Relaxed structures: P-3m1 Sb2Te(0001) on P-6m2 NbN(10-11)

5 cells of Sb2Te(0001) on 7 of NbN(10-11), with [1-100] along [10-1-2]; the film is strained by +2.8% and −4.4% in the plane and +1.5% along its normal. The learned potential PET-MAD placed the film on the substrate, for up to three pairs of terminations. DFT then relaxed up to 6 Å on each side of the interface, with the rest of the substrate held and the rest of the film rigid, and the same atoms of each slab alone.

The interface (49 N, 49 Nb, 30 Sb and 15 Te atoms), relaxed in r2SCAN+rVV10:
143
Lattice="0 7.6866 0 -10.3182 3.8433 0 0 0 43.2" pbc="T T F"
N -5.896 2.883 6.905
N -2.948 2.883 6.905
N 0 2.883 6.905
N -7.37 6.727 6.905
N -4.422 6.727 6.905
N -1.474 6.727 6.905
N -8.844 10.57 6.905
Nb -1.467 1.405 7.151
Nb -8.837 5.249 7.151
Nb -5.889 5.249 7.151
Nb -2.941 5.249 7.151
Nb -10.311 9.092 7.151
Nb -7.363 9.092 7.151
Nb -4.415 9.092 7.151
N -10.317 4.69 8.73
N -7.369 4.689 8.73
N -4.421 4.689 8.73
N -1.473 4.689 8.73
N -8.843 8.533 8.73
N -5.895 8.533 8.73
N -2.947 8.533 8.73
Nb -5.894 3.038 9.027
Nb -2.946 3.038 9.027
Nb -10.316 6.882 9.027
Nb -7.368 6.881 9.027
Nb -4.42 6.881 9.027
Nb -1.472 6.881 9.027
Nb -8.842 10.725 9.027
N -4.422 2.537 10.642
N -1.474 2.537 10.642
N -8.844 6.381 10.642
N -5.896 6.381 10.642
N -2.948 6.381 10.642
N 0 6.381 10.642
N -7.37 10.224 10.642
Nb 0.001 0.903 10.955
Nb -7.369 4.747 10.955
Nb -4.421 4.747 10.955
Nb -1.473 4.747 10.955
Nb -8.843 8.59 10.955
Nb -5.895 8.59 10.955
Nb -2.947 8.59 10.955
N -8.844 4.238 12.545
N -5.896 4.238 12.545
N -2.948 4.238 12.545
N 0 4.238 12.545
N -7.37 8.081 12.545
N -4.422 8.081 12.545
N -1.474 8.081 12.545
Nb -4.422 2.599 12.863
Nb -1.474 2.599 12.863
Nb -8.844 6.442 12.863
Nb -5.896 6.442 12.863
Nb -2.948 6.442 12.863
Nb 0 6.442 12.863
Nb -7.37 10.285 12.863
N -1.475 5.937 14.448
N -2.952 2.095 14.452
N -10.316 5.938 14.451
N -7.37 5.938 14.464
N -4.426 5.938 14.457
N -8.842 9.782 14.456
N -5.898 9.781 14.465
Nb -8.844 4.297 14.77
Nb -5.898 4.296 14.776
Nb -2.95 4.298 14.765
Nb 0 4.298 14.764
Nb -7.37 8.139 14.775
Nb -4.424 8.141 14.771
Nb -1.475 8.142 14.763
N -1.475 3.808 16.349
N -7.367 3.81 16.401
N -4.43 3.807 16.379
N -8.839 7.65 16.376
N -2.95 7.65 16.356
N 0 7.65 16.355
N -5.9 7.654 16.403
Nb -2.949 2.152 16.683
Nb 0 2.152 16.683
Nb -7.369 6 16.708
Nb -4.424 5.996 16.691
Nb -1.475 5.997 16.678
Nb -8.844 9.838 16.689
Nb -5.899 9.846 16.71
N -4.419 1.684 18.201
N -1.477 1.697 18.183
N -8.851 5.527 18.199
N -5.888 5.544 18.226
N -2.949 5.534 18.186
N -0.004 5.533 18.186
N -7.384 9.385 18.221
Nb -7.418 3.845 18.602
Nb -10.311 3.86 18.567
Nb -4.386 3.864 18.591
Nb -1.479 3.862 18.556
Nb -8.872 7.706 18.588
Nb -5.86 7.686 18.597
Nb -2.963 7.705 18.571
Sb -5.623 3.465 21.138
Sb -7.71 7.296 21.15
Sb -1.503 3.287 21.296
Sb -3.483 7.188 21.274
Sb -9.821 11.02 21.273
Sb -5.662 5.915 22.686
Sb -7.647 9.751 22.698
Sb -3.545 1.904 22.866
Sb -9.774 5.736 22.863
Sb -1.493 5.672 22.901
Sb -1.486 0.72 24.967
Sb -3.56 4.537 25.033
Sb -9.734 8.383 25.03
Sb -7.683 4.513 25.052
Sb -5.615 8.36 25.058
Sb -5.61 3.163 26.588
Sb -1.482 3.163 26.588
Sb -7.673 7.006 26.588
Sb -3.546 7.006 26.588
Sb -9.737 10.849 26.588
Te -3.546 1.967 29.201
Te -9.737 5.811 29.201
Te -5.61 5.811 29.201
Te -1.482 5.811 29.201
Te -7.673 9.654 29.201
Sb -1.483 0.666 30.91
Sb -7.674 4.51 30.91
Sb -3.547 4.51 30.91
Sb -9.738 8.353 30.91
Sb -5.61 8.353 30.91
Te -5.611 3.113 32.848
Te -1.483 3.113 32.848
Te -7.674 6.956 32.848
Te -3.547 6.956 32.848
Te -9.738 10.8 32.848
Sb -3.553 1.747 34.828
Sb -9.744 5.591 34.828
Sb -5.617 5.591 34.828
Sb -1.489 5.591 34.828
Sb -7.68 9.434 34.828
Te -7.676 4.265 36.516
Te -3.549 4.265 36.516
Te -9.74 8.108 36.516
Te -5.612 8.108 36.516
Te -1.485 8.108 36.516

The strained slab of P-3m1 Sb2Te(0001) alone (30 Sb and 15 Te atoms), relaxed in r2SCAN+rVV10:
45
Lattice="0 7.6866 0 -10.3182 3.8433 0 0 0 28.8" pbc="T T F"
Sb -5.621 3.289 6.721
Sb -1.494 3.29 6.722
Sb -7.684 7.132 6.722
Sb -3.558 7.133 6.722
Sb -9.748 10.976 6.722
Sb -3.555 1.984 8.252
Sb -9.746 5.827 8.252
Sb -5.618 5.827 8.252
Sb -1.492 5.827 8.252
Sb -7.682 9.67 8.252
Sb -1.491 0.584 10.609
Sb -7.682 4.427 10.609
Sb -3.555 4.428 10.609
Sb -9.746 8.271 10.609
Sb -5.619 8.271 10.609
Sb -5.616 3.112 12.137
Sb -1.488 3.112 12.137
Sb -7.68 6.955 12.137
Sb -3.552 6.955 12.137
Sb -9.743 10.798 12.137
Te -3.552 1.916 14.75
Te -9.743 5.76 14.75
Te -5.616 5.76 14.75
Te -1.488 5.76 14.75
Te -7.679 9.603 14.75
Sb -1.489 0.615 16.459
Sb -7.68 4.459 16.459
Sb -3.553 4.459 16.459
Sb -9.743 8.302 16.459
Sb -5.616 8.302 16.459
Te -5.617 3.062 18.397
Te -1.489 3.062 18.397
Te -7.68 6.905 18.397
Te -3.553 6.905 18.397
Te -9.744 10.749 18.397
Sb -3.559 1.696 20.377
Sb -9.75 5.54 20.377
Sb -5.622 5.54 20.377
Sb -1.495 5.54 20.377
Sb -7.686 9.383 20.377
Te -7.682 4.214 22.065
Te -3.555 4.214 22.065
Te -9.746 8.057 22.065
Te -5.618 8.057 22.065
Te -1.491 8.057 22.065

The interface (49 N, 49 Nb, 30 Sb and 15 Te atoms), relaxed in r2SCAN+rVV10:
143
Lattice="0 7.6866 0 -10.3182 3.8433 0 0 0 43.2" pbc="T T F"
N -5.896 2.883 6.788
N -2.948 2.883 6.788
N 0 2.883 6.788
N -7.37 6.727 6.788
N -4.422 6.727 6.788
N -1.474 6.727 6.788
N -8.844 10.57 6.788
Nb -1.467 1.405 7.034
Nb -8.837 5.249 7.034
Nb -5.889 5.249 7.034
Nb -2.941 5.249 7.034
Nb -10.311 9.092 7.034
Nb -7.363 9.092 7.034
Nb -4.415 9.092 7.034
N -10.317 4.69 8.613
N -7.369 4.689 8.613
N -4.421 4.689 8.613
N -1.473 4.689 8.613
N -8.843 8.533 8.613
N -5.895 8.533 8.613
N -2.947 8.533 8.613
Nb -5.894 3.038 8.909
Nb -2.946 3.038 8.909
Nb -10.316 6.882 8.909
Nb -7.368 6.881 8.909
Nb -4.42 6.881 8.909
Nb -1.472 6.881 8.909
Nb -8.842 10.725 8.909
N -4.422 2.537 10.524
N -1.474 2.537 10.524
N -8.844 6.381 10.524
N -5.896 6.381 10.524
N -2.948 6.381 10.524
N 0 6.381 10.524
N -7.37 10.224 10.524
Nb 0.001 0.903 10.838
Nb -7.369 4.747 10.838
Nb -4.421 4.747 10.838
Nb -1.473 4.747 10.838
Nb -8.843 8.59 10.838
Nb -5.895 8.59 10.838
Nb -2.947 8.59 10.838
N -8.844 4.238 12.428
N -5.896 4.238 12.428
N -2.948 4.238 12.428
N 0 4.238 12.428
N -7.37 8.081 12.428
N -4.422 8.081 12.428
N -1.474 8.081 12.428
Nb -4.422 2.599 12.746
Nb -1.474 2.599 12.746
Nb -8.844 6.442 12.746
Nb -5.896 6.442 12.746
Nb -2.948 6.442 12.746
Nb 0 6.442 12.746
Nb -7.37 10.285 12.746
N -2.951 2.095 14.347
N -0.001 2.094 14.334
N -7.368 5.938 14.336
N -4.423 5.939 14.349
N -1.478 5.938 14.336
N -8.845 9.78 14.333
N -5.894 9.782 14.346
Nb -8.845 4.297 14.644
Nb -0.002 4.296 14.644
Nb -7.369 8.142 14.649
Nb -1.476 8.141 14.65
Nb -5.893 4.296 14.657
Nb -2.953 4.296 14.657
Nb -4.423 8.139 14.659
N -8.846 7.651 16.236
N -0.001 7.652 16.236
N -7.366 3.81 16.251
N -4.424 3.808 16.286
N -1.48 3.81 16.253
N -5.889 7.654 16.266
N -2.957 7.653 16.267
Nb -2.952 2.163 16.589
Nb 0 2.154 16.562
Nb -7.371 5.999 16.563
Nb -4.423 5.991 16.597
Nb -1.474 5.998 16.563
Nb -8.846 9.841 16.559
Nb -5.895 9.85 16.587
N -4.425 1.702 18.086
N -1.457 1.686 18.08
N -8.849 5.528 18.071
N -5.917 5.536 18.093
N -2.93 5.532 18.094
N 0 5.53 18.07
N -7.394 9.373 18.076
Nb -0.011 0.007 18.467
Nb -4.427 3.84 18.545
Nb -7.431 3.877 18.454
Nb -1.421 3.877 18.46
Nb -8.838 7.699 18.462
Nb -5.947 7.695 18.464
Nb -2.899 7.692 18.462
Te -4.435 7.396 20.799
Te -6.237 3.308 20.896
Te -2.617 3.297 20.902
Te -8.516 7.022 21.159
Te -0.366 7.021 21.16
Sb -5.936 5.518 22.783
Sb -2.932 5.504 22.797
Sb -0.238 1.652 22.983
Sb -8.617 9.346 22.959
Sb -4.45 9.321 23.28
Te -8.555 4.331 24.833
Te -0.29 4.341 24.819
Te -6.479 8.072 24.965
Te -2.393 8.07 24.951
Te -4.427 4.096 25.162
Sb -6.491 2.811 26.987
Sb -2.364 2.811 26.987
Sb -8.555 6.654 26.987
Sb -4.428 6.654 26.987
Sb -0.3 6.654 26.987
Te -0.3 1.511 28.696
Te -6.491 5.354 28.696
Te -2.364 5.354 28.696
Te -8.555 9.197 28.696
Te -4.427 9.197 28.696
Sb -8.554 4.157 31.305
Sb -4.427 4.157 31.305
Sb -0.3 4.157 31.305
Sb -6.49 8 31.305
Sb -2.363 8 31.305
Sb -6.491 2.825 32.83
Sb -2.363 2.825 32.83
Sb -8.554 6.669 32.83
Sb -4.427 6.669 32.83
Sb -0.3 6.669 32.83
Sb -0.302 1.443 35.173
Sb -6.493 5.287 35.173
Sb -2.366 5.286 35.173
Sb -8.557 9.13 35.173
Sb -4.429 9.13 35.173
Sb -8.557 3.957 36.705
Sb -4.43 3.957 36.705
Sb -0.303 3.957 36.705
Sb -6.494 7.8 36.705
Sb -2.366 7.8 36.705

The strained slab of P-3m1 Sb2Te(0001) alone (30 Sb and 15 Te atoms), relaxed in r2SCAN+rVV10:
45
Lattice="0 7.6866 0 -10.3182 3.8433 0 0 0 28.8" pbc="T T F"
Te -6.487 3.254 6.709
Te -2.36 3.254 6.709
Te -8.551 7.098 6.709
Te -4.423 7.098 6.709
Te -0.296 7.098 6.709
Sb -4.422 1.931 8.392
Sb -0.295 1.931 8.392
Sb -6.486 5.775 8.392
Sb -2.359 5.775 8.392
Sb -8.55 9.618 8.392
Te -8.549 4.41 10.374
Te -4.421 4.41 10.374
Te -0.294 4.41 10.374
Te -6.485 8.254 10.374
Te -2.358 8.254 10.374
Sb -6.485 3.017 12.344
Sb -2.358 3.017 12.344
Sb -8.549 6.86 12.344
Sb -4.421 6.86 12.344
Sb -0.294 6.86 12.344
Te -4.421 1.716 14.053
Te -0.294 1.716 14.053
Te -6.485 5.56 14.053
Te -2.357 5.56 14.053
Te -8.548 9.403 14.053
Sb -8.548 4.362 16.663
Sb -4.421 4.362 16.663
Sb -0.293 4.362 16.663
Sb -6.484 8.206 16.663
Sb -2.357 8.206 16.663
Sb -6.484 3.031 18.187
Sb -2.357 3.031 18.187
Sb -8.548 6.875 18.187
Sb -4.421 6.875 18.187
Sb -0.293 6.875 18.187
Sb -4.423 1.649 20.53
Sb -0.296 1.649 20.53
Sb -6.487 5.492 20.53
Sb -2.36 5.492 20.53
Sb -8.55 9.335 20.53
Sb -8.551 4.163 22.062
Sb -4.424 4.163 22.062
Sb -0.296 4.163 22.062
Sb -6.487 8.006 22.062
Sb -2.36 8.006 22.062
